Relaxed surfaces of Sr8Bi8O19 (P21/m)

Miller indices refer to the conventional cell with roughly a = 15.0 Å, b = 6.2 Å, c = 15.2 Å, beta = 103.8°. A slab's termination, or an adsorbate's site, needn't be the most stable one. Unless it was free, the lattice is the bulk crystal's, which may come from another functional.

A (100) slab with H added as an adsorbate (16 Bi, 1 H, 38 O and 16 Sr atoms), relaxed in r2SCAN with the first 35 atoms held:
71
Lattice="6.1796 0 0 0 15.1879 0 0 0 29.6338" pbc="T T F"
O 1.545 5.849 6.665
Bi 1.545 3.83 7.126
Bi 1.545 11.795 7.197
Bi 1.545 7.821 7.293
Bi 1.545 15.035 7.319
O 0.058 3.833 8.549
O 3.032 3.833 8.549
O 0.058 11.511 8.602
O 3.032 11.511 8.602
O 0.051 0.038 8.728
O 3.038 0.038 8.728
O 0.056 7.722 8.705
O 3.034 7.722 8.705
Sr 4.635 5.769 9.04
Sr 4.635 1.976 9.132
Sr 4.635 9.604 9.155
Sr 4.635 13.358 9.217
Sr 1.545 3.875 10.637
Sr 1.545 11.469 10.711
Sr 1.545 0.085 10.91
Sr 1.545 7.665 10.871
O 3.159 2.035 11.247
O 6.11 2.035 11.247
O 3.164 5.707 11.199
O 6.106 5.707 11.199
O 3.16 9.641 11.269
O 6.11 9.641 11.269
O 3.155 13.308 11.307
O 6.115 13.308 11.307
Bi 4.635 5.838 12.614
Bi 4.635 1.922 12.664
Bi 4.635 9.505 12.683
Bi 4.635 13.436 12.72
O 4.635 3.887 13.453
O 4.635 11.465 13.492
O 1.544 0.097 13.63
O 1.544 7.633 13.714
Bi 1.545 2.066 14.422
Bi 1.544 13.303 14.38
Bi 1.545 9.611 14.467
Bi 1.545 5.707 14.608
O 0.068 1.95 15.84
O 3.021 1.95 15.839
O 0.063 13.43 15.787
O 3.026 13.43 15.786
O 0.066 9.499 15.879
O 3.023 9.499 15.878
O 0.081 5.848 16.033
O 3.01 5.848 16.032
Sr 4.634 11.475 16.205
Sr 4.635 3.888 16.307
Sr 4.634 0.084 16.367
Sr 4.635 7.687 16.544
Sr 1.545 1.93 17.944
Sr 1.544 13.387 17.895
Sr 1.544 9.616 17.982
Sr 1.545 5.795 18.197
O 3.139 0.047 18.44
O 6.129 0.048 18.441
O 3.138 11.521 18.355
O 6.13 11.52 18.356
O 3.152 3.795 18.51
O 6.117 3.797 18.511
O 3.151 7.78 18.649
O 6.117 7.778 18.651
Bi 4.633 11.586 19.78
Bi 4.634 3.507 19.895
Bi 4.634 15.162 19.87
Bi 4.633 8.067 20.039
O 4.625 5.77 20.551
H 4.628 5.735 21.517

A (100) slab with H added as an adsorbate (16 Bi, 1 H, 38 O and 16 Sr atoms), relaxed in r2SCAN with the first 35 atoms held:
71
Lattice="6.1796 0 0 0 15.1879 0 0 0 29.6338" pbc="T T F"
O 1.545 5.849 6.665
Bi 1.545 3.83 7.126
Bi 1.545 11.795 7.197
Bi 1.545 7.821 7.293
Bi 1.545 15.035 7.319
O 0.058 3.833 8.549
O 3.032 3.833 8.549
O 0.058 11.511 8.602
O 3.032 11.511 8.602
O 0.051 0.038 8.728
O 3.038 0.038 8.728
O 0.056 7.722 8.705
O 3.034 7.722 8.705
Sr 4.635 5.769 9.04
Sr 4.635 1.976 9.132
Sr 4.635 9.604 9.155
Sr 4.635 13.358 9.217
Sr 1.545 3.875 10.637
Sr 1.545 11.469 10.711
Sr 1.545 0.085 10.91
Sr 1.545 7.665 10.871
O 3.159 2.035 11.247
O 6.11 2.035 11.247
O 3.164 5.707 11.199
O 6.106 5.707 11.199
O 3.16 9.641 11.269
O 6.11 9.641 11.269
O 3.155 13.308 11.307
O 6.115 13.308 11.307
Bi 4.635 5.838 12.614
Bi 4.635 1.922 12.664
Bi 4.635 9.505 12.683
Bi 4.635 13.436 12.72
O 4.635 3.887 13.453
O 4.635 11.465 13.492
O 1.545 0.073 13.655
O 1.545 7.663 13.662
Bi 1.545 2.044 14.437
Bi 1.545 9.633 14.434
Bi 1.545 5.711 14.504
Bi 1.545 13.303 14.464
O 0.067 1.914 15.849
O 3.023 1.914 15.849
O 0.067 9.525 15.849
O 3.024 9.524 15.849
O 0.074 5.846 15.916
O 3.015 5.845 15.917
O 0.07 13.436 15.881
O 3.019 13.436 15.881
Sr 4.635 11.471 16.224
Sr 4.635 3.893 16.258
Sr 4.635 0.086 16.436
Sr 4.634 7.676 16.469
Sr 1.546 1.983 17.951
Sr 1.545 9.552 17.95
Sr 1.545 13.385 17.995
Sr 1.544 5.791 18.087
O 3.147 3.843 18.419
O 6.124 3.841 18.414
O 3.139 11.478 18.423
O 6.13 11.477 18.423
O 3.144 0.084 18.55
O 6.127 0.087 18.549
O 6.122 7.727 18.546
O 3.148 7.724 18.55
Bi 4.638 3.759 19.84
Bi 4.634 11.32 19.819
Bi 4.636 0.201 19.959
Bi 4.637 7.764 19.979
H 4.636 13.349 20.259
O 4.646 5.743 20.458

A (100) slab with H added as an adsorbate (16 Bi, 1 H, 38 O and 16 Sr atoms, net moment 1 μB), relaxed in r2SCAN with the first 35 atoms held:
71
Lattice="6.1796 0 0 0 15.1879 0 0 0 29.6338" pbc="T T F"
O 1.545 5.849 6.665
Bi 1.545 3.83 7.126
Bi 1.545 11.795 7.197
Bi 1.545 7.821 7.293
Bi 1.545 15.035 7.319
O 0.058 3.833 8.549
O 3.032 3.833 8.549
O 0.058 11.511 8.602
O 3.032 11.511 8.602
O 0.051 0.038 8.728
O 3.038 0.038 8.728
O 0.056 7.722 8.705
O 3.034 7.722 8.705
Sr 4.635 5.769 9.04
Sr 4.635 1.976 9.132
Sr 4.635 9.604 9.155
Sr 4.635 13.358 9.217
Sr 1.545 3.875 10.637
Sr 1.545 11.469 10.711
Sr 1.545 0.085 10.91
Sr 1.545 7.665 10.871
O 3.159 2.035 11.247
O 6.11 2.035 11.247
O 3.164 5.707 11.199
O 6.106 5.707 11.199
O 3.16 9.641 11.269
O 6.11 9.641 11.269
O 3.155 13.308 11.307
O 6.115 13.308 11.307
Bi 4.635 5.838 12.614
Bi 4.635 1.922 12.664
Bi 4.635 9.505 12.683
Bi 4.635 13.436 12.72
O 4.635 3.887 13.453
O 4.635 11.465 13.492
O 1.57 0.082 13.614
O 1.52 7.667 13.723
Bi 1.566 2.061 14.38
Bi 1.568 13.307 14.404
Bi 1.538 9.638 14.491
Bi 1.483 5.732 14.607
O 0.076 1.924 15.767
O 3.03 1.926 15.817
O 0.093 13.442 15.821
O 3.051 13.45 15.817
O 0.059 9.539 15.897
O 3.006 9.553 15.924
O 0.018 5.882 16.038
O 2.971 5.864 15.983
Sr 4.655 11.479 16.226
Sr 4.586 3.903 16.25
Sr 4.67 0.105 16.365
Sr 4.57 7.709 16.56
Sr 1.571 1.969 17.893
Sr 1.591 13.419 17.905
Sr 1.554 9.615 18.036
O 6.004 3.556 18.331
Sr 1.331 5.799 18.252
O 3.184 11.557 18.441
O 6.163 11.588 18.429
O 3.199 0.098 18.503
O 6.172 0.058 18.483
O 3.06 3.931 18.503
O 6.025 8.002 18.602
O 3.078 7.628 18.687
Bi 4.631 3.758 19.828
Bi 4.679 11.789 19.821
Bi 4.7 0.198 19.902
O 5.404 5.689 20.017
Bi 4.631 7.654 20.057
H 4.69 9.992 20.38

A (100) slab with H added as an adsorbate (16 Bi, 1 H, 38 O and 16 Sr atoms, net moment 1 μB), relaxed in r2SCAN with the first 35 atoms held:
71
Lattice="6.1796 0 0 0 15.1879 0 0 0 29.6338" pbc="T T F"
O 1.545 5.849 6.665
Bi 1.545 3.83 7.126
Bi 1.545 11.795 7.197
Bi 1.545 7.821 7.293
Bi 1.545 15.035 7.319
O 0.058 3.833 8.549
O 3.032 3.833 8.549
O 0.058 11.511 8.602
O 3.032 11.511 8.602
O 0.051 0.038 8.728
O 3.038 0.038 8.728
O 0.056 7.722 8.705
O 3.034 7.722 8.705
Sr 4.635 5.769 9.04
Sr 4.635 1.976 9.132
Sr 4.635 9.604 9.155
Sr 4.635 13.358 9.217
Sr 1.545 3.875 10.637
Sr 1.545 11.469 10.711
Sr 1.545 0.085 10.91
Sr 1.545 7.665 10.871
O 3.159 2.035 11.247
O 6.11 2.035 11.247
O 3.164 5.707 11.199
O 6.106 5.707 11.199
O 3.16 9.641 11.269
O 6.11 9.641 11.269
O 3.155 13.308 11.307
O 6.115 13.308 11.307
Bi 4.635 5.838 12.614
Bi 4.635 1.922 12.664
Bi 4.635 9.505 12.683
Bi 4.635 13.436 12.72
O 4.635 3.887 13.453
O 4.635 11.465 13.492
O 1.536 0.086 13.647
O 1.528 7.664 13.66
Bi 1.525 9.636 14.433
Bi 1.554 13.304 14.423
Bi 1.566 2.047 14.454
Bi 1.534 5.709 14.487
O 3.004 9.508 15.839
O 0.082 13.43 15.846
O 3.044 13.454 15.825
O 0.094 1.929 15.87
O 3.039 1.9 15.874
O 0.067 5.842 15.906
O 3.007 5.824 15.902
O 0.046 9.522 15.855
Sr 4.646 3.887 16.256
Sr 4.629 11.47 16.294
Sr 4.67 0.089 16.429
Sr 4.608 7.669 16.444
Sr 1.49 9.523 17.932
Sr 1.585 13.429 17.904
Sr 1.586 1.972 17.982
Sr 1.537 5.782 18.063
O 3.017 11.44 18.259
O 6.141 3.841 18.437
O 3.167 3.853 18.425
O 6.145 11.541 18.436
O 0.001 0.114 18.514
O 3.119 7.707 18.534
O 6.082 7.693 18.533
O 3.236 0.003 18.577
H 3.366 11.403 19.156
Bi 4.647 3.778 19.848
Bi 4.603 7.757 19.956
Bi 4.754 15.027 19.971
Bi 5.54 11.962 20.355
O 4.621 5.753 20.47

A (100) slab (16 Bi, 38 O and 16 Sr atoms), relaxed in r2SCAN with the first 35 atoms held:
70
Lattice="6.1796 0 0 0 15.1879 0 0 0 29.6338" pbc="T T F"
O 1.545 5.849 6.665
Bi 1.545 3.83 7.126
Bi 1.545 11.795 7.197
Bi 1.545 7.821 7.293
Bi 1.545 15.035 7.319
O 0.058 3.833 8.549
O 3.032 3.833 8.549
O 0.058 11.511 8.602
O 3.032 11.511 8.602
O 0.051 0.038 8.728
O 3.038 0.038 8.728
O 0.056 7.722 8.705
O 3.034 7.722 8.705
Sr 4.635 5.769 9.04
Sr 4.635 1.976 9.132
Sr 4.635 9.604 9.155
Sr 4.635 13.358 9.217
Sr 1.545 3.875 10.637
Sr 1.545 11.469 10.711
Sr 1.545 0.085 10.91
Sr 1.545 7.665 10.871
O 3.159 2.035 11.247
O 6.11 2.035 11.247
O 3.164 5.707 11.199
O 6.106 5.707 11.199
O 3.16 9.641 11.269
O 6.11 9.641 11.269
O 3.155 13.308 11.307
O 6.115 13.308 11.307
Bi 4.635 5.838 12.614
Bi 4.635 1.922 12.664
Bi 4.635 9.505 12.683
Bi 4.635 13.436 12.72
O 4.635 3.887 13.453
O 4.635 11.465 13.492
O 1.553 0.089 13.65
O 1.553 7.678 13.689
Bi 1.553 13.308 14.427
Bi 1.553 2.053 14.453
Bi 1.553 5.725 14.522
Bi 1.553 9.643 14.476
O 0.073 13.439 15.839
O 3.034 13.436 15.84
O 0.079 1.919 15.868
O 3.029 1.919 15.867
O 0.08 5.853 15.935
O 3.023 5.854 15.937
O 0.079 9.529 15.892
O 3.028 9.532 15.894
Sr 4.646 11.476 16.235
Sr 4.644 3.894 16.263
Sr 4.645 0.091 16.429
Sr 4.643 7.689 16.495
Sr 1.558 13.392 17.928
Sr 1.558 1.96 17.981
Sr 1.557 9.587 18.007
Sr 1.552 5.794 18.093
O 3.156 3.842 18.434
O 6.133 3.84 18.429
O 3.159 11.524 18.428
O 6.144 11.522 18.416
O 3.163 0.05 18.542
O 6.137 0.056 18.533
O 3.156 7.73 18.587
O 6.129 7.732 18.583
Bi 4.647 3.746 19.845
Bi 4.657 11.717 19.83
Bi 4.655 14.957 19.942
Bi 4.645 7.736 20.007
O 4.654 5.719 20.469

A (100) slab (16 Bi, 38 O and 16 Sr atoms), relaxed in HSE06+D4 with the first 35 atoms held:
70
Lattice="6.1796 0 0 0 15.1879 0 0 0 29.6338" pbc="T T F"
O 1.545 5.849 6.665
Bi 1.545 3.83 7.126
Bi 1.545 11.795 7.197
Bi 1.545 7.821 7.293
Bi 1.545 15.035 7.319
O 0.058 3.833 8.549
O 3.032 3.833 8.549
O 0.058 11.511 8.602
O 3.032 11.511 8.602
O 0.051 0.038 8.728
O 3.038 0.038 8.728
O 0.056 7.722 8.705
O 3.034 7.722 8.705
Sr 4.635 5.769 9.04
Sr 4.635 1.976 9.132
Sr 4.635 9.604 9.155
Sr 4.635 13.358 9.217
Sr 1.545 3.875 10.637
Sr 1.545 11.469 10.711
Sr 1.545 0.085 10.91
Sr 1.545 7.665 10.871
O 3.159 2.035 11.247
O 6.11 2.035 11.247
O 3.164 5.707 11.199
O 6.106 5.707 11.199
O 3.16 9.641 11.269
O 6.11 9.641 11.269
O 3.155 13.308 11.307
O 6.115 13.308 11.307
Bi 4.635 5.838 12.614
Bi 4.635 1.922 12.664
Bi 4.635 9.505 12.683
Bi 4.635 13.436 12.72
O 4.635 3.887 13.453
O 4.635 11.465 13.492
O 1.545 0.088 13.598
O 1.545 7.665 13.641
Bi 1.545 13.311 14.338
Bi 1.545 2.041 14.377
Bi 1.545 9.624 14.398
Bi 1.545 5.722 14.451
O 0.067 13.433 15.733
O 3.023 13.433 15.733
O 0.073 1.91 15.775
O 3.017 1.91 15.775
O 0.077 5.847 15.849
O 3.013 5.847 15.849
O 0.073 9.517 15.798
O 3.017 9.517 15.798
Sr 4.635 11.468 16.144
Sr 4.635 3.887 16.179
Sr 4.635 0.084 16.318
Sr 4.635 7.679 16.397
Sr 1.545 13.384 17.808
Sr 1.545 1.947 17.873
Sr 1.545 9.58 17.898
Sr 1.545 5.786 17.991
O 3.146 3.823 18.333
O 6.123 3.823 18.333
O 3.143 11.524 18.311
O 6.127 11.524 18.311
O 3.15 0.034 18.411
O 6.12 0.034 18.411
O 3.15 7.731 18.471
O 6.119 7.731 18.471
Bi 4.635 3.745 19.729
Bi 4.635 11.716 19.7
Bi 4.635 14.969 19.802
Bi 4.635 7.737 19.877
O 4.635 5.722 20.316

A (100) slab with H added as an adsorbate (16 Bi, 1 H, 38 O and 16 Sr atoms, net moment 1 μB), relaxed in HSE06+D4 with the first 35 atoms held:
71
Lattice="6.1796 0 0 0 15.1879 0 0 0 29.6338" pbc="T T F"
O 1.545 5.849 6.665
Bi 1.545 3.83 7.126
Bi 1.545 11.795 7.197
Bi 1.545 7.821 7.293
Bi 1.545 15.035 7.319
O 0.058 3.833 8.549
O 3.032 3.833 8.549
O 0.058 11.511 8.602
O 3.032 11.511 8.602
O 0.051 0.038 8.728
O 3.038 0.038 8.728
O 0.056 7.722 8.705
O 3.034 7.722 8.705
Sr 4.635 5.769 9.04
Sr 4.635 1.976 9.132
Sr 4.635 9.604 9.155
Sr 4.635 13.358 9.217
Sr 1.545 3.875 10.637
Sr 1.545 11.469 10.711
Sr 1.545 0.085 10.91
Sr 1.545 7.665 10.871
O 3.159 2.035 11.247
O 6.11 2.035 11.247
O 3.164 5.707 11.199
O 6.106 5.707 11.199
O 3.16 9.641 11.269
O 6.11 9.641 11.269
O 3.155 13.308 11.307
O 6.115 13.308 11.307
Bi 4.635 5.838 12.614
Bi 4.635 1.922 12.664
Bi 4.635 9.505 12.683
Bi 4.635 13.436 12.72
O 4.635 3.887 13.453
O 4.635 11.465 13.492
O 1.536 0.086 13.605
O 1.525 7.662 13.619
Bi 1.567 2.039 14.382
Bi 1.533 5.718 14.424
Bi 1.524 9.626 14.364
Bi 1.554 13.312 14.352
O 3.04 13.457 15.739
O 0.096 1.93 15.78
O 3.036 1.898 15.786
O 0.069 5.846 15.825
O 3.003 5.83 15.822
O 0.046 9.517 15.767
O 2.999 9.499 15.752
O 0.082 13.436 15.753
Sr 4.647 3.889 16.173
Sr 4.628 11.469 16.215
Sr 4.67 0.09 16.331
Sr 4.607 7.669 16.357
Sr 1.483 9.518 17.826
Sr 1.584 13.436 17.801
Sr 1.587 1.974 17.878
Sr 1.54 5.783 17.968
O 3.001 11.439 18.163
O 3.171 3.844 18.329
O 6.143 3.841 18.342
O 6.152 11.555 18.323
O 0.008 0.116 18.399
O 3.123 7.718 18.442
O 6.08 7.695 18.432
O 3.245 0 18.468
H 3.247 11.366 19.088
Bi 4.65 3.78 19.734
Bi 4.609 7.753 19.845
Bi 4.764 15.042 19.841
Bi 5.435 11.955 20.19
O 4.616 5.751 20.331
